Relaxed structures: amorphous Sn65Si25In10 oxide

A learned potential made each cell by melting and quenching, and DFT then relaxed it at 0 K.

A cell of the glass, with its volume free (In4O66Si8Sn22), relaxed in r2SCAN+rVV10:
100
Lattice="10.8397 0 0 0 10.8397 0 0 0 10.8397" pbc="T T T"
O 1.431 3.258 0.082
O 9.241 2.231 0.565
Sn 0.562 4.987 0.591
In 5.821 9.19 0.581
O 3.886 3.904 0.697
O 1.488 8.919 0.807
O 6.599 2.182 0.927
In 7.898 3.864 0.868
O 8.452 7.473 1.073
O 10.123 10.41 1.09
Sn 2.888 10.493 1.137
Sn 4.519 5.702 1.301
O 3.014 6.967 1.284
O 7.494 10.217 1.265
In 0.256 1.617 1.428
O 4.777 0.026 1.669
O 5.692 7.404 1.734
O 6.262 4.893 1.93
Sn 8.999 9.167 2.147
O 10.786 3.623 2.156
O 2.134 1.059 2.398
O 0.899 5.867 2.37
O 8.778 5.198 2.49
Sn 1.642 7.75 2.522
In 5.671 1.548 2.746
Sn 7.263 6.529 2.697
O 10.642 8.415 3.092
O 2.939 9.132 3.181
Si 9.606 4.017 3.255
O 8.458 2.879 3.424
O 3.546 5.215 3.357
O 7.684 8.308 3.478
O 10.686 1.209 3.585
O 7.008 0.548 4.057
Sn 1.443 4.912 4.13
O 5.328 2.81 4.301
Sn 1.728 1.002 4.379
Sn 8.887 1.241 4.474
O 1.653 6.991 4.506
O 9.02 10.018 4.478
O 3.628 0.296 4.62
O 10.382 4.399 4.593
Sn 4.956 4.64 4.64
O 6.696 5.746 4.601
O 5.261 8.985 4.553
Si 3.763 9.539 4.564
O 1.946 3.028 4.732
O 9.406 6.806 5.086
Sn 10.342 8.566 5.117
Sn 7.048 9.595 5.099
O 0.908 9.99 5.264
O 3.126 8.885 6.011
O 9.397 1.794 6.229
O 1.56 5.089 6.245
O 4.19 5.642 6.203
Sn 7.987 6.09 6.213
Sn 2.48 6.895 6.355
O 1.915 1.143 6.46
O 7.169 7.982 6.494
Sn 1.684 3.162 6.85
O 9.51 9.046 6.932
O 7.096 10.641 6.865
O 3.67 3.101 7.04
O 7.734 4.32 7.045
O 0.725 7.772 7.026
Sn 1.74 10.067 7.138
O 4.904 0.874 7.723
O 6.114 6.311 7.82
Si 10.143 7.915 7.87
O 9.2 6.546 7.972
Si 6.423 7.892 7.991
O 5.339 9.092 8.018
Sn 9.757 1.544 8.101
Si 6.025 10.6 8.075
O 0.317 0.076 8.205
Si 4.433 2.311 8.209
O 0.243 3.033 8.171
O 3.223 7.041 8.17
Sn 4.414 5.425 8.371
O 5.617 3.506 8.489
Si 7.279 3.839 8.519
O 8.004 2.435 8.891
O 1.875 9.191 8.989
O 2.83 4.433 9.068
O 7.216 8.017 9.424
O 9.226 0.196 9.53
O 10.103 8.264 9.485
O 3.622 2.087 9.609
O 6.434 10.798 9.643
O 7.34 4.906 9.773
Sn 8.63 6.697 10.024
Sn 2.743 7.647 10.13
Sn 0.226 10.022 10.099
O 1.157 6.412 10.216
O 4.558 6.355 10.184
Si 2.946 3.403 10.335
O 9.57 5.098 10.747
O 3.928 9.241 10.657
O 1.503 0.593 10.775
Sn 7.846 0.91 10.781

A cell of the glass, with its volume free (In2O65Si9Sn22), relaxed in r2SCAN+rVV10:
98
Lattice="10.7319 0 0 0 10.7319 0 0 0 10.7319" pbc="T T T"
Sn 9.731 6.731 0.192
O 1.42 10.099 0.305
Si 6.488 5.8 0.436
O 7.843 1.646 0.505
O 10.365 2.624 0.566
O 8.023 6.085 0.794
O 3.621 4.187 0.944
Sn 5.098 8.387 0.951
O 6.507 4.163 1.093
Sn 1.954 8.466 1.242
Sn 6.419 0.452 1.361
Sn 3.064 2.352 1.437
O 5.269 6.381 1.448
Si 9.14 2.061 1.512
O 4.591 1.118 1.926
O 10.441 6.721 2.025
O 6.602 9.155 2.062
O 9.796 0.794 2.217
O 3.634 9.227 2.184
O 8.522 3.223 2.481
Sn 3.787 5.361 2.508
O 2.359 6.888 2.518
O 2.069 0.95 2.564
Si 7.078 3.962 2.638
O 0.4 9.115 2.658
O 7.251 0.7 3.117
O 2.763 3.473 3.244
Si 10.293 7.801 3.194
O 7.053 5.435 3.266
O 5.859 3.171 3.383
Sn 3.704 0.137 3.54
Sn 0.324 0.246 3.625
O 8.721 7.893 3.611
Sn 7.445 9.624 3.948
O 0.684 4.638 4.033
O 4.298 6.376 4.119
O 5.168 9.854 4.344
Si 1.577 3.35 4.364
O 0.503 7.403 4.516
O 0.618 2.035 4.57
Sn 2.663 7.375 4.598
O 2.049 10.165 4.674
O 9.453 10.246 4.7
O 4.166 1.629 4.815
Si 5.252 2.833 4.898
Sn 7.591 6.348 4.885
O 8.855 4.71 5.125
O 6.574 7.99 5.084
O 4.508 4.188 5.375
Sn 0.005 5.657 5.561
O 6.519 2.5 5.862
O 7.197 10.321 5.897
O 2.003 3.369 5.995
O 2.049 6.051 6.012
O 9.204 7.035 6.089
O 3.445 8.528 6.083
Sn 5.432 9.348 6.249
O 0.342 0.212 6.632
O 9.255 1.991 6.553
Sn 7.965 3.595 6.603
O 6.828 5.454 6.609
Sn 2.285 10.18 6.749
Sn 8.99 10.695 6.712
Sn 0.51 2.229 6.909
Sn 3.375 4.676 6.926
O 10.507 4.345 7.077
O 4.286 10.646 7.397
Si 9.481 7.408 7.631
O 2.213 1.28 7.725
O 4.206 6.337 7.796
O 9.834 8.983 7.788
O 6.071 8.434 7.909
O 4.4 3.38 8.039
O 0.067 6.556 8.004
Sn 6.168 6.431 8.219
O 1.778 9.021 8.292
O 8.067 3.57 8.534
O 7.948 10.716 8.468
Sn 3.96 1.583 8.593
Si 0.345 4.856 8.607
O 1.995 5.111 8.569
O 8.205 7.093 8.584
O 0.497 3.093 8.829
In 2.53 7.144 8.886
O 10.592 0.75 9.353
Sn 7.399 9.089 9.416
Sn 0.215 9.542 9.583
O 6.063 5.116 9.704
In 6.693 3.054 9.873
O 10.283 5.094 9.992
Si 0.531 2.024 10.089
O 5.117 1.765 10.167
O 6.313 7.448 10.27
O 2.152 1.977 10.436
O 0.826 7.58 10.391
O 9.179 8.748 10.466
O 5.905 9.996 10.518
O 3.445 7.869 10.64

A cell of the glass, with its volume free (In4O66Si8Sn22), relaxed in r2SCAN+rVV10:
100
Lattice="10.9048 0 0 0 10.9048 0 0 0 10.9048" pbc="T T T"
Sn 4.002 1.403 0.611
Si 0.927 10.742 0.633
O 2.573 10.809 0.629
O 8.457 2.306 0.694
Sn 1.416 3.347 0.673
O 6.527 8.451 0.719
O 1.815 5.285 0.906
Si 3.217 6.085 0.925
O 0.356 1.337 1.013
Sn 7.074 3.743 1.102
O 7.098 5.636 1.198
O 2.79 7.636 1.337
O 5.179 0.07 1.417
Sn 8.12 7.238 1.601
Sn 0.669 7.673 1.61
Sn 7.164 10.204 1.628
O 0.581 9.707 1.864
O 2.872 2.575 1.962
O 4.202 5.489 2.045
O 10.873 3.555 2.145
O 8.781 9.048 2.066
In 3.918 9.411 2.095
Sn 9.649 1.896 2.289
O 10.057 6.428 2.293
O 5.704 3.066 2.593
O 7.9 0.786 2.762
O 8.345 3.365 3.076
Sn 3.839 3.938 3.15
O 6.028 9.47 3.141
O 7.146 7.059 3.544
Sn 10.715 4.93 3.603
O 1.844 5.129 3.634
O 4.346 7.805 3.598
O 1.305 7.926 3.567
O 2.994 10.489 3.602
O 10.511 0.862 3.797
Si 5.931 8.085 3.937
Sn 6.934 2.113 3.982
In 0.998 10.068 3.987
Sn 2.834 6.729 4.318
O 3.678 2.797 4.703
O 4.375 5.318 4.674
O 5.775 0.738 4.892
O 10.818 3.553 5.099
O 9.906 5.874 5.226
In 3.525 0.829 5.276
In 8.137 7.063 5.512
O 6.201 8.36 5.515
O 9.379 8.673 5.548
O 8.484 1.924 5.562
O 1.45 0.545 5.651
Sn 10.614 1.627 5.695
O 6.382 3.254 5.678
O 2.26 7.31 6.061
Sn 4.445 4.01 6.232
Sn 6.192 10.203 6.279
O 6.889 5.928 6.589
O 4.233 10.308 6.617
Si 7.551 2.654 6.695
O 8.016 10.564 6.652
O 2.705 4.772 6.846
Sn 10.353 4.786 6.894
Si 9.262 9.505 6.944
O 10.285 0.025 6.976
O 3.968 2.242 7.141
O 8.471 3.813 7.311
Si 2.347 6.275 7.306
O 0.076 2.937 7.438
O 10.739 8.754 7.759
O 0.813 6.065 7.903
O 6.815 1.867 7.957
O 5.329 4.348 8.129
O 9.248 5.908 8.241
O 3.6 6.86 8.162
O 8.479 8.588 8.174
O 2.317 9.324 8.332
O 6.029 9.633 8.285
Sn 7.254 5.259 8.393
Sn 0.768 10.427 8.386
Sn 4.09 9.94 8.628
Sn 4.587 2.665 8.947
O 1.313 1.331 8.97
Si 0.051 2.351 8.982
O 9.579 1.526 9.114
Sn 10.207 7.406 9.145
O 6.184 6.877 9.195
Si 4.553 7.033 9.443
O 4.384 0.739 9.569
Sn 7.167 8.74 9.696
Sn 7.756 1.751 9.783
O 7.593 3.948 9.894
O 0.242 3.565 10.018
O 4.392 8.531 10.039
O 0.18 10.108 10.27
O 3.144 2.925 10.384
O 4.065 5.916 10.481
O 8.683 7.52 10.5
O 7.528 10.726 10.507
O 0.61 7.341 10.591
O 5.781 2.463 10.766

A cell of the glass, with its volume free (In4O68Si9Sn22), relaxed in r2SCAN+rVV10:
103
Lattice="11.075 0 0 0 11.075 0 0 0 11.075" pbc="T T T"
O 6.271 1.155 0.125
O 7.355 5.946 0.053
Si 10.022 2.188 0.32
In 4.187 0.906 0.447
O 1.974 8.892 0.826
O 8.852 1.25 0.88
Si 3.167 5.151 0.94
O 4.769 4.958 1.063
O 0.091 5.244 1.086
O 7.188 10.195 1.106
O 0.268 2.276 1.22
Si 7.372 0.778 1.268
In 0.773 7.23 1.358
O 9.635 8.907 1.375
O 2.548 3.708 1.666
Sn 6.432 5.586 1.721
O 2.573 6.307 1.876
O 3.476 0.796 2.347
Sn 0.531 3.858 2.376
O 7.583 4.205 2.432
Sn 7.932 8.858 2.488
In 2.601 9.842 2.63
O 6.908 1.283 2.702
O 6.596 7.283 2.768
O 4.387 9.018 2.787
O 0.938 10.854 3.09
Sn 3.178 2.498 3.289
O 4.947 3.286 3.301
O 8.965 10.615 3.272
O 0.953 8.062 3.401
O 9.937 3.458 3.539
Sn 10.671 9.607 3.694
Si 8.477 4.102 3.758
O 1.316 2.731 3.928
O 9.273 8.019 3.867
O 0.676 5.216 3.967
O 6.825 9.483 4.15
Sn 7.468 0.345 4.32
O 8.602 5.574 4.392
Sn 5.181 8.3 4.393
O 7.72 2.982 4.753
Sn 1.47 6.752 4.951
O 3.466 7.236 5
O 5.675 0.992 5.089
Sn 5.596 3.048 5.149
Si 9.118 6.924 5.111
O 3.465 2.484 5.422
O 5.549 5.009 5.355
Sn 0.256 3.75 5.45
O 10.644 10.07 5.627
O 10.519 1.748 5.807
O 10.586 6.872 5.805
O 4.471 9.811 5.784
O 1.786 0.452 6.073
O 8.004 7.406 6.139
Si 0.152 0.341 6.281
O 7.901 0.501 6.269
O 1.652 4.968 6.399
O 1.583 8.224 6.392
O 9.696 4.111 6.504
O 5.5 7.581 6.459
Si 2.812 1.588 6.636
Sn 8.538 2.499 6.659
Sn 5.732 0.008 6.882
Sn 3.514 8.388 6.88
O 6.467 2.938 7.049
Sn 5.082 5.682 7.097
O 4.119 1.13 7.48
O 1.888 2.384 7.722
In 0.084 7.893 7.737
O 10.851 0.189 7.869
O 3.474 6.621 7.909
O 4.116 4.118 7.977
Sn 7.423 7.874 7.957
O 6.294 9.515 8.032
O 9.299 8.322 8.366
O 3.177 9.593 8.369
O 8.865 1.931 8.485
Sn 2.245 5.058 8.508
O 6.47 6.147 8.544
O 6.219 0.797 8.728
Sn 5.314 2.626 8.79
O 0.582 6.147 8.755
Si 9.752 0.691 8.945
O 8.8 5.367 9.04
O 0.451 9.154 9.516
O 0.913 3.813 9.577
Sn 1.707 2.037 9.712
Si 7.335 5.192 9.695
O 8.841 10.661 9.713
O 6.543 3.807 9.766
Sn 6.443 10.261 10.047
O 10.74 1.346 10.108
O 3.759 2.399 10.101
O 7.428 8.478 10.085
Sn 2.359 9.571 10.115
Sn 10.454 5.174 10.18
Sn 9.547 8.816 10.368
O 2.828 5.362 10.45
O 2.16 0.408 10.679
O 4.524 10.08 10.694
O 9.439 3.591 10.924
O 10.351 7.077 10.866

A cell of the glass, with its volume free (In4O66Si8Sn22), relaxed in r2SCAN+rVV10:
100
Lattice="10.9001 0 0 0 10.9001 0 0 0 10.9001" pbc="T T T"
O 0.575 0.03 0.119
O 6.629 0.368 0.168
O 9 6.427 0.578
Sn 5.099 1.556 0.813
O 5.388 8.4 0.835
Sn 7.074 7.265 0.907
O 2.565 8.908 0.952
Sn 8.301 10.726 1.053
O 3.462 2.698 1.159
Sn 8.692 4.499 1.231
Sn 2.361 6.85 1.161
O 2.102 4.821 1.289
In 0.153 1.856 1.391
O 10.614 3.959 1.364
Sn 0.697 9.486 1.513
O 6.873 5.377 1.784
O 9.127 1.426 1.99
O 4.046 0.329 2.07
O 9.661 9.546 2.15
Si 2.921 3.753 2.188
O 0.683 7.557 2.241
O 6.123 2.489 2.339
In 4.267 9.192 2.431
O 1.07 0.297 2.598
O 3.342 7.242 2.929
O 7.428 7.74 2.944
O 7.306 10.548 2.865
O 1.859 2.831 3.105
O 3.96 4.542 3.128
Sn 5.933 4.35 3.19
O 8 3.801 3.37
Sn 2.708 0.909 3.577
O 9.641 5.684 3.629
In 7.79 1.566 3.655
Sn 8.575 9.331 3.906
Sn 0.259 6.843 4.035
O 5.394 8.942 4.11
O 1.631 5.286 4.237
O 3.087 9.989 4.248
Si 6.366 7.703 4.269
O 5.528 6.297 4.354
O 4.158 1.885 4.515
O 10.12 3.206 4.55
Si 9.07 4.424 4.473
Sn 3.37 6.574 4.816
O 9.984 8.26 4.877
Sn 1.109 3.426 4.998
O 8.864 0.007 5.115
O 5.61 3.929 5.152
O 1.592 7.626 5.239
O 1.43 1.445 5.316
O 7.444 8.137 5.416
O 7.473 2.118 5.632
Si 4.453 2.882 5.704
O 8.355 4.908 5.822
Si 3.547 9.737 5.806
O 3.074 3.672 6.119
O 3.859 8.153 6.115
O 4.48 10.801 6.521
O 2.033 9.86 6.563
Sn 6.953 3.807 6.782
O 0.776 4.153 6.835
In 9.062 8.041 6.809
Sn 8.304 0.779 6.942
O 2.8 6.011 6.87
O 5.176 2.599 7.123
Sn 1.122 0.69 7.221
Sn 1.83 7.903 7.264
Si 2.265 4.531 7.368
O 10.164 1.596 7.549
O 6.271 5.448 7.666
O 10.845 7.353 7.794
O 8.432 9.746 7.82
O 6.599 0.515 8.057
O 2.618 1.494 8.13
O 7.981 2.727 8.069
Sn 4.545 0.95 8.291
O 0.273 10.195 8.365
O 8.366 6.934 8.492
O 5.96 7.982 8.701
Si 6.77 6.518 8.752
O 2.421 4.38 8.939
O 2.544 8.373 8.974
Sn 9.515 2.83 9.272
O 10.214 4.784 9.345
Sn 6.872 9.902 9.305
O 4.793 10.123 9.512
Sn 10.07 6.856 9.72
Si 10.547 10.269 9.821
O 4.822 2.081 9.87
O 9.164 0.261 10.048
Sn 4.227 8.234 9.95
O 0.423 2.477 10.187
O 6.618 6.063 10.266
Sn 1.064 4.392 10.406
O 10.49 8.744 10.451
O 0.936 6.395 10.59
O 8.244 3.169 10.777
O 3.779 6.494 10.759
O 7.839 8.946 10.841

A cell of the glass, with its volume free (In2O65Si9Sn22), relaxed in r2SCAN+rVV10:
98
Lattice="10.6651 0 0 0 10.6651 0 0 0 10.6651" pbc="T T T"
Sn 2.799 4.572 0.281
Sn 10.105 4.61 0.345
In 10.116 9.064 0.532
O 6.233 9.479 0.547
Si 2.781 8.07 0.598
Sn 5.653 2.025 0.868
O 1.395 8.738 1.208
Si 10.625 1.552 1.256
O 9.591 2.859 1.358
O 9.671 0.236 1.532
O 1.057 4.72 1.468
O 8.563 5.16 1.482
O 3.909 7.52 1.668
O 6.025 3.863 1.797
Sn 5.244 5.736 1.817
O 4.105 1.379 1.871
O 6.722 7.269 1.93
Si 6.393 8.914 2.028
O 3.421 4.76 2.187
O 9.855 7.871 2.192
O 7.15 1.566 2.253
O 0.96 1.408 2.566
Sn 7.89 3.476 2.6
O 7.692 9.429 2.806
Sn 8.488 6.606 2.91
O 5.14 9.294 3.048
O 1.973 7.019 3.327
Sn 3.873 0.318 3.418
Sn 1.564 5.085 3.395
Sn 0.665 8.569 3.427
O 2.544 9.489 3.449
Sn 8.512 0.413 3.477
O 7.382 5.107 3.71
O 10.231 5.758 3.735
O 5.049 6.252 3.728
Sn 3.789 7.847 3.772
O 8.998 2.423 3.97
Si 1.088 1.906 4.121
O 0.85 3.456 4.101
O 10.121 10.018 4.172
O 2.678 1.599 4.505
O 8.453 7.34 4.776
O 6.501 3.162 5.097
O 4.622 0.221 5.209
Sn 5.79 4.978 5.172
O 7.69 0.78 5.434
O 0.334 1.304 5.418
O 3.915 4.481 5.53
O 1.53 5.43 5.48
O 0.41 8.07 5.452
Sn 10.169 6.235 5.677
O 3.921 7.496 5.669
O 6.632 8.912 5.805
Sn 8.301 2.758 5.942
O 2.314 9.804 6.048
Si 7.449 7.585 6.064
O 8.661 4.777 6.335
Sn 0.336 10.101 6.271
O 6.436 6.363 6.374
Sn 6.117 0.013 6.482
Sn 3.022 1.064 6.517
Si 2.65 4.735 6.489
O 2.272 3.235 7.098
O 4.786 1.739 7.15
O 8.63 7.436 7.208
Sn 3.241 8.286 7.278
O 9.386 10.201 7.328
O 10.587 5.654 7.543
O 9.504 2.41 7.622
O 7.138 2.561 7.714
O 2.762 5.856 7.708
O 4.403 9.914 7.674
O 1.5 0.709 7.785
O 5.195 4.734 8.129
O 1.496 8.273 8.237
Sn 8.674 5.747 8.318
O 6.941 10.091 8.3
In 0.773 2.483 8.505
O 4.887 7.537 8.633
Sn 5.294 2.828 8.716
Si 8.554 10.24 8.699
Si 8.261 2.498 8.946
Sn 1.168 6.418 8.859
Si 5.484 6.048 9.058
O 9.029 3.949 9.411
O 7.072 6.162 9.362
O 8.646 1.003 9.512
Sn 5.199 9.633 9.53
O 1.213 4.35 9.625
O 8.928 9.022 9.66
O 5.226 0.964 9.844
O 10.042 6.391 9.958
O 6.909 2.874 10.08
O 3.99 3.099 10.311
O 3.426 9.166 10.299
O 0.701 1.727 10.523
O 4.778 5.666 10.532
O 2.313 6.638 10.527
